Relaxed crystal structures

CaRhSi (P213), relaxed in r2SCAN:
{"group": "P2_13", "cell": {"a": 6.302}, "sites": [["Ca", "4a", 0.1381, 0.1381, 0.1381], ["Rh", "4a", 0.4155, 0.4155, 0.4155], ["Si", "4a", 0.8393, 0.8393, 0.8393]]}

Ca3Rh4Si4 (I-43m), relaxed in r2SCAN:
{"group": "I-43m", "cell": {"a": 7.404}, "sites": [["Ca", "6b", 0, 0.5, 0.5], ["Rh", "8c", 0.139, 0.139, 0.139], ["Si", "8c", 0.3175, 0.3175, 0.3175]]}

Na3Rh4Si4 (I-43m), relaxed in r2SCAN:
{"group": "I-43m", "cell": {"a": 7.321}, "sites": [["Na", "6b", 0, 0.5, 0.5], ["Rh", "8c", 0.1387, 0.1387, 0.1387], ["Si", "8c", 0.3198, 0.3198, 0.3198]]}

Y3Rh4Si4 (I-43m), relaxed in r2SCAN:
{"group": "I-43m", "cell": {"a": 7.385}, "sites": [["Y", "6b", 0, 0.5, 0.5], ["Rh", "8c", 0.1408, 0.1408, 0.1408], ["Si", "8c", 0.3169, 0.3169, 0.3169]]}

Li3Rh2Si2 (I-43m), relaxed in r2SCAN:
{"group": "I-43m", "cell": {"a": 7.327}, "sites": [["Li", "12d", 0.25, 0.5, 0], ["Rh", "8c", 0.1412, 0.1412, 0.1412], ["Si", "8c", 0.3209, 0.3209, 0.3209]]}
